Relaxed structures from a DFT study of one NO molecule in organosilicate glass (SiCOH) with one methyl group to three Si (modelled as Si30C10O55H30)

They can include metastable forms, forms that only their symmetry keeps from distorting, and reference structures, such as a clean host or a free molecule. Many lattices were held, and may come from another functional. Learned potentials proposed many of the starting structures, and made any amorphous part.

A cell of the film with one added NO (10 C, 30 H, 1 N, 56 O and 30 Si atoms, net moment 1 μB), relaxed in r2SCAN+rVV10:
127
Lattice="11.9381 -0.1924 -0.2767 -0.1928 12.2302 -0.2485 -0.2786 -0.251 11.684" pbc="T T T"
Si 3.565 7.654 -0.205
C 9.124 9.722 -0.221
O 3.021 9.177 -0.087
O 5.815 3.085 0.002
O 1.298 11.125 -0.001
O 3.368 4.138 0.06
O 0.779 4.556 0.136
O 2.405 6.601 0.17
Si 7.419 10.208 0.238
H 0.091 1.561 0.329
Si 4.251 2.803 0.32
Si 2.21 5.075 0.712
O 10.325 5.073 0.694
H 9.761 9.755 0.666
O 7.73 4.684 0.835
O 4.822 7.395 0.759
O 7.395 11.636 1.041
C 0.615 1.413 1.277
H 1.514 2.034 1.263
O 6.797 9.098 1.251
Si 0.871 11.896 1.355
H 11.725 7.688 1.572
H 9.452 2.177 1.665
Si 9.115 4.623 1.682
O 11.57 10.86 1.725
O 4.144 2.473 1.927
Si 5.779 8.021 1.878
H -0.023 1.788 2.084
H 1.428 8.426 2.243
C 9.443 2.973 2.42
C 2.249 5.022 2.549
O 6.61 6.824 2.541
O 2.069 11.858 2.485
Si 6.847 -0.131 2.64
O 6.472 1.429 2.56
C 0.408 8.329 2.632
O 5.271 11.272 2.628
H 10.415 2.981 2.926
H 2.124 4 2.918
H 3.206 5.401 2.927
O 8.97 5.721 2.883
Si 11.673 9.751 2.916
H 1.449 5.635 2.975
O 4.85 8.702 3.021
Si 5.234 2.318 3.1
H 8.679 2.716 3.159
O 5.859 3.746 3.544
H 0.445 7.64 3.485
O 10.158 9.586 3.456
Si 7.762 6.511 3.616
Si 4.846 10.149 3.725
O 7.607 11.846 3.684
Si 2.091 11.399 4.047
O 8.32 7.871 4.259
O 3.379 10.45 4.3
O 0.719 10.591 4.346
O 4.57 1.658 4.421
Si 9.392 8.975 4.728
O 7.103 5.652 4.821
O 5.961 10.188 4.914
N 0.484 3.042 5.005
Si 6.247 4.305 5.012
Si 7.314 11.084 5.083
H 10.191 5.213 5.189
O 2.413 0.449 5.293
O 8.58 10.167 5.457
Si 3.719 1.289 5.747
O 10.476 8.343 5.725
O 7.186 3.193 5.779
O 4.866 4.6 5.82
O 0.023 2.669 6.006
C 10.122 5.529 6.236
O 7.266 -0.09 6.527
H 9.064 5.65 6.489
O 0.7 7.079 6.452
O 3.285 2.625 6.554
Si 11.044 7.082 6.558
O 4.636 0.366 6.711
O 2.388 5.065 6.848
Si 3.724 4.146 6.889
H 10.518 4.718 6.858
H 7.421 9.016 7.276
Si 7.395 3.057 7.39
Si 1.87 6.502 7.413
Si 6.051 0.38 7.496
O 3.164 7.486 7.451
O 6.377 1.906 7.936
O 8.876 2.741 7.965
O 6.987 4.517 7.951
O 10.947 7.494 8.136
H 8.492 10.031 8.249
O 5.597 6.675 8.272
C 7.628 9.362 8.291
H 2.194 9.684 8.336
O 4.386 4.309 8.371
O 5.796 11.63 8.522
Si 4.343 7.672 8.55
O 4.832 9.195 8.55
Si 5.741 5.138 8.762
H 1.19 11.054 8.808
O 1.214 6.409 8.91
H 7.912 8.478 8.871
Si 6.108 10.102 9.012
C 2.028 10.421 9.126
H 2.917 11.052 9.185
H 10.461 0.451 9.444
H 8.714 0.161 9.503
Si 9.158 2.542 9.582
Si -0.025 7.218 9.63
C 9.526 0.773 9.912
H 3.656 1.389 9.909
O 3.76 7.179 9.963
O 10.363 3.519 10.06
O 6.075 5.008 10.334
O 11.099 6.042 10.33
O 7.802 2.972 10.371
O 0.43 8.522 10.464
O 6.158 10.114 10.634
Si 1.559 9.676 10.741
H 9.293 10.135 10.717
H 9.582 0.571 10.987
H 2.376 0.916 11.034
C 3.44 1.147 10.956
Si 10.983 4.617 11.079
H 8.868 8.451 11.065
H 4.011 0.248 11.215
Si 6.72 3.812 11.232

A cell of the film with one added NO (10 C, 30 H, 1 N, 56 O and 30 Si atoms, net moment 1 μB), relaxed in r2SCAN+rVV10:
127
Lattice="11.9381 -0.1924 -0.2767 -0.1928 12.2302 -0.2485 -0.2786 -0.251 11.684" pbc="T T T"
Si 3.563 7.656 -0.193
C 9.13 9.714 -0.215
O 3.014 9.178 -0.083
O 5.817 3.076 0.001
O 1.296 11.13 -0.004
O 3.378 4.144 0.072
O 0.786 4.549 0.116
O 2.405 6.602 0.188
Si 7.428 10.212 0.247
H 0.059 1.552 0.329
Si 4.254 2.803 0.326
Si 2.207 5.07 0.714
O 10.337 5.057 0.699
H 9.767 9.737 0.671
O 7.742 4.66 0.837
O 4.819 7.403 0.773
O 7.413 11.638 1.053
H 1.489 2.038 1.243
C 0.594 1.411 1.271
O 6.8 9.102 1.258
Si 0.864 11.899 1.352
H 11.743 7.675 1.622
H 9.48 2.171 1.709
Si 9.125 4.616 1.689
O 11.57 10.854 1.722
O 4.15 2.474 1.934
Si 5.781 8.028 1.888
H -0.036 1.781 2.086
H 1.441 8.443 2.272
C 9.456 2.977 2.451
O 6.612 6.828 2.546
O 2.064 11.871 2.48
Si 6.858 -0.123 2.646
O 6.484 1.437 2.557
C 2.21 5.002 2.553
O 5.278 11.282 2.628
C 0.424 8.338 2.67
H 2.066 3.976 2.908
O 8.976 5.73 2.875
Si 11.674 9.763 2.928
H 10.42 2.989 2.972
H 3.162 5.366 2.956
H 1.409 5.623 2.965
O 4.858 8.713 3.033
Si 5.246 2.323 3.102
H 8.683 2.724 3.183
O 5.865 3.754 3.544
H 0.478 7.666 3.535
O 10.16 9.598 3.466
Si 7.769 6.515 3.616
Si 4.848 10.163 3.728
O 7.608 11.859 3.696
Si 2.091 11.42 4.044
O 8.328 7.874 4.261
O 3.376 10.466 4.292
O 4.589 1.662 4.426
O 0.714 10.623 4.355
Si 9.392 8.982 4.735
O 7.117 5.653 4.822
O 5.956 10.207 4.923
Si 6.254 4.311 5.013
Si 7.315 11.095 5.093
H 10.207 5.242 5.166
O 2.421 0.469 5.288
N 10.935 0.482 5.261
O 8.575 10.169 5.465
Si 3.729 1.301 5.749
O 10.479 8.355 5.734
O 7.187 3.194 5.78
O 4.874 4.614 5.821
C 10.145 5.534 6.22
O 11.025 0.417 6.421
O 7.271 -0.081 6.539
O 3.291 2.641 6.546
H 9.088 5.636 6.487
O 0.711 7.104 6.464
Si 11.051 7.091 6.56
O 4.638 0.377 6.721
H 10.56 4.716 6.82
Si 3.731 4.16 6.89
O 2.401 5.084 6.857
H 7.421 9.025 7.284
Si 7.399 3.062 7.391
Si 1.877 6.516 7.424
Si 6.053 0.388 7.505
O 3.171 7.5 7.468
O 6.38 1.915 7.943
O 8.882 2.738 7.957
O 6.997 4.524 7.952
O 10.943 7.493 8.14
O 5.605 6.68 8.289
C 7.631 9.374 8.298
H 2.194 9.679 8.338
H 8.493 10.044 8.251
O 4.398 4.311 8.372
O 5.794 11.638 8.531
Si 4.35 7.675 8.569
O 4.838 9.2 8.573
Si 5.752 5.139 8.768
H 1.179 11.043 8.803
O 1.215 6.418 8.918
H 7.919 8.492 8.88
Si 6.112 10.112 9.024
C 2.02 10.416 9.125
H 2.905 11.053 9.185
H 10.492 0.462 9.442
H 8.749 0.149 9.456
Si 9.163 2.534 9.576
Si -0.029 7.22 9.635
C 9.543 0.766 9.894
H 3.647 1.393 9.916
O 3.763 7.175 9.977
O 10.361 3.517 10.055
O 6.088 4.999 10.339
O 11.095 6.04 10.333
O 7.805 2.954 10.367
O 0.421 8.523 10.473
O 6.167 10.128 10.646
Si 1.553 9.676 10.742
H 9.304 10.126 10.726
H 9.577 0.55 10.967
H 2.364 0.927 11.041
C 3.43 1.151 10.963
Si 10.985 4.611 11.074
H 8.864 8.445 11.067
H 3.995 0.248 11.221
Si 6.729 3.796 11.232

A cell of the film with one added NO (10 C, 30 H, 1 N, 56 O and 30 Si atoms, net moment 1 μB), relaxed in r2SCAN+rVV10:
127
Lattice="11.9381 -0.1924 -0.2767 -0.1928 12.2302 -0.2485 -0.2786 -0.251 11.684" pbc="T T T"
Si 3.568 7.65 -0.195
C 9.135 9.711 -0.216
O 3.019 9.171 -0.083
O 5.823 3.074 0.001
O 1.298 11.122 -0.005
O 3.38 4.135 0.069
O 0.79 4.543 0.109
O 2.41 6.594 0.182
Si 7.434 10.209 0.244
H 0.09 1.548 0.304
Si 4.26 2.797 0.324
Si 2.21 5.063 0.708
O 10.34 5.05 0.691
H 9.772 9.737 0.671
O 7.745 4.662 0.836
O 4.823 7.397 0.774
O 7.419 11.635 1.05
H 1.501 2.036 1.247
C 0.606 1.41 1.257
O 6.803 9.099 1.252
Si 0.87 11.897 1.348
H 11.731 7.686 1.602
H 9.481 2.17 1.704
Si 9.13 4.614 1.685
O 11.572 10.86 1.722
O 4.157 2.469 1.932
Si 5.786 8.025 1.885
H -0.041 1.783 2.057
H 1.433 8.437 2.259
C 9.458 2.974 2.448
C 2.213 4.997 2.547
O 6.619 6.826 2.544
O 2.068 11.869 2.476
Si 6.864 -0.127 2.643
O 6.492 1.434 2.556
O 5.285 11.28 2.626
C 0.415 8.338 2.655
H 2.07 3.972 2.904
H 3.165 5.363 2.95
O 8.983 5.729 2.871
Si 11.677 9.764 2.924
H 10.421 2.986 2.97
H 1.411 5.618 2.958
O 4.865 8.711 3.031
Si 5.253 2.319 3.101
H 8.684 2.722 3.179
O 5.871 3.751 3.542
H 0.462 7.658 3.514
O 10.163 9.603 3.466
Si 7.777 6.513 3.612
Si 4.854 10.162 3.726
O 7.617 11.853 3.692
Si 2.095 11.417 4.04
O 8.335 7.873 4.256
O 3.382 10.465 4.29
O 0.72 10.616 4.349
O 4.596 1.658 4.424
Si 9.398 8.981 4.734
O 7.126 5.649 4.818
O 5.961 10.206 4.921
Si 6.261 4.308 5.011
Si 7.32 11.093 5.09
H 10.21 5.236 5.166
O 2.424 0.468 5.282
O 10.612 0.704 5.426
O 8.579 10.167 5.465
Si 3.732 1.298 5.746
O 10.484 8.351 5.731
O 7.193 3.192 5.779
O 4.882 4.612 5.818
C 10.15 5.53 6.219
O 7.275 -0.079 6.533
O 3.298 2.639 6.543
H 9.094 5.632 6.488
O 0.716 7.1 6.46
N 10.781 0.611 6.575
Si 11.057 7.088 6.557
O 4.639 0.371 6.717
H 10.566 4.713 6.82
Si 3.737 4.157 6.887
O 2.408 5.081 6.852
H 7.428 9.019 7.283
Si 7.4 3.058 7.391
Si 1.883 6.513 7.42
Si 6.055 0.385 7.5
O 3.176 7.497 7.466
O 6.377 1.913 7.939
O 8.882 2.723 7.957
O 7.004 4.52 7.953
O 10.949 7.49 8.137
H 8.498 10.047 8.243
O 5.61 6.677 8.285
C 7.639 9.374 8.295
H 2.197 9.675 8.337
O 4.403 4.308 8.369
O 5.8 11.634 8.525
Si 4.356 7.673 8.566
O 4.845 9.196 8.57
Si 5.756 5.137 8.766
H 1.189 11.043 8.807
O 1.22 6.413 8.914
H 7.932 8.495 8.879
Si 6.119 10.109 9.02
C 2.028 10.411 9.126
H 2.916 11.044 9.187
H 8.742 0.142 9.485
H 10.487 0.447 9.482
Si 9.165 2.527 9.577
Si -0.024 7.214 9.631
C 9.535 0.762 9.92
H 3.656 1.385 9.914
O 10.366 3.511 10.046
O 3.771 7.173 9.975
O 6.089 4.999 10.338
O 11.099 6.034 10.327
O 7.808 2.958 10.364
O 0.426 8.517 10.47
O 6.174 10.128 10.642
Si 1.558 9.669 10.742
H 9.31 10.121 10.723
H 9.557 0.564 10.997
H 2.378 0.912 11.042
C 3.442 1.142 10.962
Si 10.989 4.604 11.067
H 8.871 8.44 11.068
H 4.013 0.242 11.218
Si 6.732 3.798 11.231

A cell of the film with one added NO (10 C, 30 H, 1 N, 56 O and 30 Si atoms, net moment 1 μB), relaxed in r2SCAN+rVV10:
127
Lattice="11.9381 -0.1924 -0.2767 -0.1928 12.2302 -0.2485 -0.2786 -0.251 11.684" pbc="T T T"
C 9.186 9.876 -0.262
O 0.886 4.54 -0.075
Si 3.597 7.642 -0.087
O 3.471 4.066 0.029
O 5.935 3.055 0.106
O 2.998 9.143 0.074
O 1.226 11.079 0.141
Si 7.472 10.283 0.246
H 0.009 1.549 0.261
Si 4.363 2.738 0.311
O 2.526 6.532 0.381
H 9.861 10.09 0.568
Si 2.268 4.947 0.683
O 4.955 7.45 0.743
H 11.733 8.671 0.747
H 1.611 2.031 0.804
O 7.898 4.665 0.788
O 10.511 4.921 0.805
O 7.428 11.711 1.049
C 0.698 1.519 1.109
O 6.917 9.155 1.278
Si 0.846 12.033 1.397
H 9.506 2.08 1.723
Si 9.221 4.537 1.725
H 0.256 2.091 1.93
O 4.198 2.347 1.897
Si 5.903 8.055 1.879
O 11.466 11.211 1.86
H 11.397 7.563 2.059
H 1.11 8.348 2.077
C 0.053 8.627 2.058
C 9.469 2.879 2.473
C 2.11 4.586 2.478
O 6.749 6.849 2.502
O 2.05 11.98 2.515
O 5.318 11.281 2.625
Si 6.899 -0.119 2.679
O 6.533 1.444 2.69
H 2.35 3.536 2.66
H 1.083 4.747 2.805
Si 11.581 9.893 2.831
O 9.026 5.628 2.927
H 10.412 2.864 3.031
O 4.958 8.701 3.027
Si 5.226 2.284 3.134
H 2.773 5.198 3.099
H 8.664 2.637 3.173
O 10.145 9.666 3.531
O 5.762 3.753 3.565
Si 7.834 6.473 3.624
Si 4.878 10.154 3.713
O 7.661 11.788 3.703
O 0.012 6.261 4.04
Si 2.091 11.385 4.03
N 0.976 6.891 4.242
O 3.389 10.439 4.226
O 8.435 7.802 4.295
O 0.757 10.492 4.252
O 4.513 1.629 4.43
O 7.072 5.649 4.797
Si 9.421 8.976 4.786
O 5.942 10.214 4.944
Si 6.192 4.321 5.019
Si 7.319 11.068 5.114
H 10.083 5.274 5.33
O 2.401 0.38 5.354
O 8.541 10.112 5.526
Si 3.693 1.263 5.776
O 7.132 3.204 5.779
O 10.511 8.394 5.811
O 4.827 4.624 5.859
C 10.037 5.601 6.373
O 7.279 -0.076 6.531
O 3.264 2.614 6.568
H 8.987 5.753 6.643
O 0.663 7.089 6.633
O 4.64 0.367 6.737
Si 11.002 7.128 6.684
Si 3.7 4.132 6.934
H 10.42 4.784 6.997
O 2.361 5.051 6.957
H 7.376 8.919 7.332
Si 7.381 3.068 7.384
Si 6.062 0.377 7.506
Si 1.844 6.475 7.551
O 3.129 7.47 7.557
O 8.881 2.765 7.922
O 6.389 1.902 7.95
O 6.973 4.522 7.962
H 8.477 9.957 8.243
O 10.912 7.538 8.261
C 7.606 9.303 8.329
O 4.387 4.265 8.409
O 5.559 6.655 8.373
H 2.19 9.685 8.49
O 5.812 11.608 8.52
Si 4.312 7.659 8.649
O 4.817 9.179 8.636
Si 5.732 5.106 8.808
H 7.888 8.441 8.942
O 1.17 6.375 9.04
Si 6.107 10.089 9.046
H 1.253 11.093 8.981
H 8.842 0.159 9.347
C 2.065 10.422 9.288
H 2.981 11.011 9.343
H 10.577 0.511 9.381
Si 9.187 2.548 9.533
Si -0.055 7.225 9.735
C 9.61 0.783 9.817
H 3.801 1.406 9.846
O 10.348 3.562 10.036
O 3.689 7.184 10.049
O 7.82 2.912 10.333
O 6.095 4.952 10.372
O 11.048 6.076 10.446
O 0.444 8.517 10.552
H 9.247 10.218 10.568
O 6.174 10.152 10.667
H 9.623 0.543 10.885
C 3.632 1.101 10.885
Si 1.561 9.663 10.886
H 2.593 0.78 10.975
H 4.281 0.242 11.091
Si 11.035 4.59 11.084
Si 6.805 3.776 11.246
H 9.005 8.566 11.159

A cell of the film with one added NO (10 C, 30 H, 1 N, 56 O and 30 Si atoms, net moment 1 μB), relaxed in r2SCAN+rVV10:
127
Lattice="11.9381 -0.1924 -0.2767 -0.1928 12.2302 -0.2485 -0.2786 -0.251 11.684" pbc="T T T"
C 9.178 9.868 -0.257
O 0.879 4.535 -0.064
Si 3.592 7.647 -0.095
O 3.468 4.076 0.03
O 5.929 3.053 0.098
O 2.999 9.15 0.067
O 1.227 11.089 0.133
Si 7.462 10.275 0.24
H 0.056 1.58 0.272
Si 4.356 2.744 0.309
O 2.51 6.54 0.357
H 9.845 10.06 0.586
Si 2.264 4.958 0.68
H 11.764 8.679 0.736
O 7.89 4.661 0.788
O 10.503 4.927 0.808
O 4.938 7.441 0.751
H 1.641 2.039 0.881
O 7.412 11.703 1.041
C 0.717 1.524 1.141
O 6.902 9.147 1.271
Si 0.853 12.028 1.402
H 9.512 2.078 1.714
Si 9.213 4.534 1.726
O 4.193 2.355 1.897
Si 5.893 8.048 1.879
O 11.473 11.203 1.862
H 0.251 2.077 1.961
H 11.409 7.558 2.032
C 0.071 8.624 2.048
H 1.128 8.341 2.077
C 9.465 2.873 2.467
C 2.12 4.625 2.483
O 6.743 6.844 2.5
O 2.06 11.958 2.516
O 5.311 11.275 2.63
Si 6.89 -0.125 2.674
O 6.525 1.438 2.683
H 2.396 3.589 2.688
H 1.087 4.758 2.807
Si 11.589 9.882 2.829
O 9.014 5.618 2.931
H 10.404 2.862 3.031
O 4.955 8.694 3.032
Si 5.223 2.284 3.132
H 2.76 5.274 3.09
H 8.657 2.625 3.161
O 10.153 9.645 3.524
O 5.764 3.749 3.565
Si 7.826 6.469 3.626
Si 4.879 10.147 3.719
O 7.66 11.784 3.694
O -0.03 6.271 4.036
Si 2.095 11.372 4.036
N 0.94 6.889 4.243
O 3.393 10.43 4.242
O 8.43 7.799 4.294
O 0.76 10.48 4.255
O 4.509 1.628 4.426
O 7.062 5.651 4.8
Si 9.423 8.967 4.782
O 5.949 10.207 4.945
Si 6.19 4.317 5.021
Si 7.325 11.065 5.107
H 10.067 5.269 5.331
O 2.401 0.373 5.352
O 8.55 10.113 5.517
Si 3.691 1.258 5.774
O 7.135 3.202 5.777
O 10.506 8.384 5.813
O 4.824 4.615 5.86
C 10.024 5.594 6.375
O 7.283 -0.077 6.522
O 3.26 2.608 6.566
H 8.974 5.751 6.645
O 0.655 7.073 6.633
O 4.643 0.364 6.731
Si 10.995 7.117 6.686
Si 3.697 4.125 6.935
H 10.402 4.775 6.997
O 2.36 5.044 6.961
H 7.392 8.921 7.323
Si 7.383 3.064 7.383
Si 6.066 0.373 7.5
Si 1.84 6.469 7.552
O 3.123 7.467 7.552
O 6.392 1.897 7.947
O 8.882 2.763 7.923
O 6.973 4.518 7.961
H 8.486 9.955 8.248
O 10.906 7.526 8.263
C 7.614 9.3 8.324
O 4.387 4.255 8.41
O 5.554 6.648 8.362
H 2.202 9.698 8.485
O 5.819 11.604 8.512
Si 4.313 7.658 8.637
O 4.822 9.175 8.614
Si 5.731 5.101 8.805
H 7.892 8.435 8.935
O 1.172 6.374 9.043
Si 6.11 10.083 9.034
H 1.269 11.11 8.973
C 2.076 10.435 9.283
H 2.994 11.021 9.343
H 8.866 0.16 9.365
H 10.598 0.531 9.389
Si 9.189 2.555 9.535
Si -0.051 7.228 9.737
C 9.63 0.796 9.827
H 3.805 1.401 9.85
O 10.341 3.582 10.034
O 3.697 7.193 10.044
O 7.818 2.91 10.333
O 6.095 4.952 10.368
O 11.059 6.088 10.463
O 0.448 8.531 10.536
H 9.253 10.227 10.591
O 6.17 10.14 10.656
H 9.651 0.563 10.897
C 3.615 1.107 10.889
Si 1.565 9.674 10.877
H 2.568 0.807 10.966
H 4.244 0.238 11.11
Si 11.032 4.598 11.091
H 8.996 8.564 11.143
Si 6.801 3.774 11.243

A cell of the film with one added NO (10 C, 30 H, 1 N, 56 O and 30 Si atoms, net moment 1 μB), relaxed in r2SCAN+rVV10:
127
Lattice="11.9381 -0.1924 -0.2767 -0.1928 12.2302 -0.2485 -0.2786 -0.251 11.684" pbc="T T T"
C 9.192 9.869 -0.264
O 0.887 4.538 -0.059
Si 3.599 7.644 -0.089
O 3.473 4.07 0.037
O 5.933 3.046 0.1
O 3.003 9.147 0.073
O 1.226 11.082 0.135
Si 7.478 10.275 0.244
H -0.009 1.561 0.297
Si 4.361 2.738 0.316
O 2.524 6.537 0.377
H 9.866 10.08 0.568
Si 2.272 4.954 0.691
O 4.955 7.448 0.743
H 11.763 8.692 0.731
H 1.609 2.031 0.802
O 7.892 4.655 0.794
O 10.505 4.926 0.804
O 7.434 11.703 1.047
C 0.703 1.521 1.126
O 6.923 9.146 1.277
Si 0.851 12.03 1.398
H 9.519 2.076 1.718
Si 9.219 4.531 1.726
O 4.2 2.35 1.903
Si 5.906 8.049 1.877
O 11.472 11.207 1.862
H 0.284 2.089 1.962
H 11.372 7.571 2.016
C 0.054 8.627 2.044
H 1.105 8.322 2.079
C 9.476 2.872 2.47
C 2.123 4.609 2.491
O 6.75 6.841 2.501
O 2.059 11.97 2.511
O 5.324 11.275 2.622
Si 6.904 -0.124 2.675
O 6.537 1.439 2.681
H 2.367 3.561 2.682
H 1.098 4.773 2.822
Si 11.587 9.886 2.829
O 9.024 5.619 2.93
H 10.42 2.862 3.028
O 4.964 8.696 3.027
Si 5.234 2.28 3.134
H 2.788 5.23 3.1
H 8.673 2.626 3.169
O 10.154 9.658 3.532
O 5.772 3.747 3.567
Si 7.834 6.469 3.625
Si 4.885 10.149 3.711
O 7.665 11.787 3.702
O -0.017 6.283 4.034
Si 2.099 11.378 4.028
N 0.938 6.93 4.226
O 3.397 10.433 4.226
O 0.766 10.483 4.248
O 8.437 7.8 4.291
O 4.527 1.62 4.431
O 7.073 5.649 4.8
Si 9.425 8.97 4.786
O 5.948 10.211 4.943
Si 6.199 4.317 5.022
Si 7.325 11.065 5.112
O 2.408 0.374 5.349
H 10.082 5.266 5.33
O 8.547 10.109 5.523
Si 3.699 1.257 5.774
O 7.14 3.201 5.782
O 10.509 8.386 5.814
O 4.833 4.62 5.859
C 10.036 5.593 6.373
O 7.283 -0.079 6.53
O 3.267 2.611 6.559
H 8.985 5.747 6.641
O 0.663 7.078 6.63
O 4.643 0.364 6.742
Si 11.003 7.118 6.684
Si 3.704 4.127 6.931
H 10.416 4.776 6.998
O 2.366 5.047 6.954
H 7.386 8.917 7.329
Si 7.387 3.064 7.387
Si 6.067 0.373 7.508
Si 1.847 6.47 7.549
O 3.13 7.467 7.555
O 8.887 2.764 7.926
O 6.397 1.897 7.953
O 6.977 4.517 7.965
H 8.484 9.953 8.246
O 10.914 7.527 8.261
C 7.613 9.299 8.328
O 4.39 4.256 8.408
O 5.559 6.648 8.373
H 2.207 9.692 8.489
O 5.819 11.603 8.52
Si 4.315 7.655 8.646
O 4.823 9.173 8.63
Si 5.734 5.1 8.809
H 7.895 8.434 8.939
O 1.175 6.369 9.038
Si 6.113 10.083 9.043
H 1.265 11.099 8.976
H 8.864 0.157 9.341
C 2.077 10.429 9.286
H 2.992 11.019 9.344
H 10.596 0.52 9.394
Si 9.194 2.549 9.537
Si -0.047 7.223 9.734
C 9.624 0.785 9.82
H 3.798 1.397 9.856
O 10.354 3.566 10.038
O 3.691 7.186 10.047
O 7.826 2.909 10.337
O 6.097 4.946 10.373
O 11.061 6.079 10.454
O 0.454 8.52 10.54
H 9.254 10.215 10.57
O 6.179 10.143 10.666
H 9.628 0.542 10.888
C 3.623 1.099 10.896
Si 1.568 9.668 10.881
H 2.581 0.784 10.983
H 4.265 0.237 11.109
Si 11.039 4.592 11.09
Si 6.805 3.769 11.247
H 9.012 8.56 11.154

A cell of the film with one added NO (10 C, 30 H, 1 N, 56 O and 30 Si atoms, net moment 1 μB), relaxed in r2SCAN+rVV10:
127
Lattice="11.9381 -0.1924 -0.2767 -0.1928 12.2302 -0.2485 -0.2786 -0.251 11.684" pbc="T T T"
C 9.16 9.81 -0.317
Si 3.559 7.623 -0.167
O 2.996 9.142 -0.073
H 11.78 1.242 0.042
O 5.791 3.06 0.014
O 0.764 4.569 0.027
O 1.283 11.106 -0.017
O 3.335 4.088 0.063
Si 7.466 10.268 0.204
Si 4.229 2.759 0.318
O 2.449 6.568 0.332
H 9.839 9.858 0.537
Si 2.168 5.008 0.721
O 10.326 5.002 0.718
O 4.911 7.437 0.677
O 7.722 4.649 0.832
H 1.363 2 1.006
O 7.433 11.693 1.016
C 0.492 1.369 1.194
O 6.897 9.13 1.223
Si 0.817 11.881 1.321
H 11.649 7.618 1.629
H 9.432 2.148 1.743
Si 9.095 4.593 1.7
O 11.546 10.812 1.699
Si 5.837 8.073 1.814
O 4.123 2.419 1.922
H -0.041 1.792 2.051
H 1.368 8.361 2.22
O 2.012 11.911 2.449
C 9.416 2.961 2.478
C 2.066 4.786 2.543
O 6.613 6.875 2.537
Si 6.878 -0.076 2.614
O 6.501 1.486 2.565
O 5.287 11.345 2.571
C 0.363 8.281 2.651
H 1.798 3.753 2.787
O 8.942 5.715 2.879
O 4.859 8.791 2.888
Si 11.654 9.722 2.908
H 10.385 2.979 2.989
H 3.024 5.005 3.025
H 1.312 5.451 2.976
Si 5.217 2.317 3.098
H 8.65 2.719 3.221
O 5.776 3.772 3.542
H 0.435 7.619 3.523
O 10.142 9.585 3.463
Si 7.745 6.517 3.619
Si 4.845 10.209 3.647
O 7.623 11.874 3.663
Si 2.064 11.423 4
O 3.374 10.498 4.213
O 8.324 7.855 4.287
O 0.717 10.579 4.311
O 4.57 1.638 4.418
O 3.158 7.014 4.551
Si 9.376 8.984 4.739
O 7.055 5.657 4.805
O 5.948 10.215 4.844
Si 6.188 4.32 5.009
N 4.099 7.517 5.023
Si 7.299 11.104 5.052
H 10.092 5.257 5.223
O 2.38 0.46 5.261
O 8.551 10.178 5.448
Si 3.689 1.284 5.73
O 7.126 3.2 5.766
O 4.819 4.611 5.839
O 10.462 8.378 5.752
C 10.033 5.57 6.271
O 7.227 -0.083 6.5
O 3.249 2.62 6.53
H 8.979 5.708 6.531
O 0.64 7.056 6.495
Si 10.989 7.102 6.589
O 4.587 0.352 6.704
Si 3.679 4.133 6.902
H 10.421 4.751 6.887
O 2.344 5.052 6.894
H 7.294 8.967 7.237
Si 7.341 3.053 7.375
Si 6.008 0.365 7.475
Si 1.796 6.47 7.466
O 3.076 7.477 7.514
O 6.334 1.891 7.921
O 8.827 2.738 7.939
O 6.936 4.508 7.95
O 10.896 7.526 8.165
C 7.538 9.305 8.249
H 8.414 9.954 8.186
O 5.523 6.651 8.298
H 2.135 9.623 8.329
O 4.346 4.266 8.386
O 5.749 11.596 8.486
Si 4.269 7.638 8.602
O 4.758 9.162 8.642
Si 5.691 5.112 8.776
H 7.817 8.412 8.819
H 1.11 10.973 8.813
O 1.12 6.364 8.952
Si 6.057 10.08 9.012
C 1.967 10.359 9.118
H 2.842 11.011 9.16
H 8.693 0.148 9.382
H 10.438 0.447 9.443
Si 9.109 2.527 9.554
Si -0.102 7.207 9.661
C 9.473 0.753 9.859
H 3.655 1.362 9.896
O 10.307 3.507 10.04
O 3.657 7.094 9.983
O 6.04 4.982 10.345
O 10.984 6.045 10.344
O 7.756 2.942 10.354
O 0.392 8.479 10.518
O 6.167 10.155 10.629
H 9.283 10.218 10.592
Si 1.531 9.632 10.751
H 9.459 0.524 10.93
C 3.44 1.105 10.94
H 2.38 0.854 11.011
H 8.897 8.535 10.977
Si 10.934 4.598 11.06
H 4.024 0.212 11.192
Si 6.693 3.784 11.234
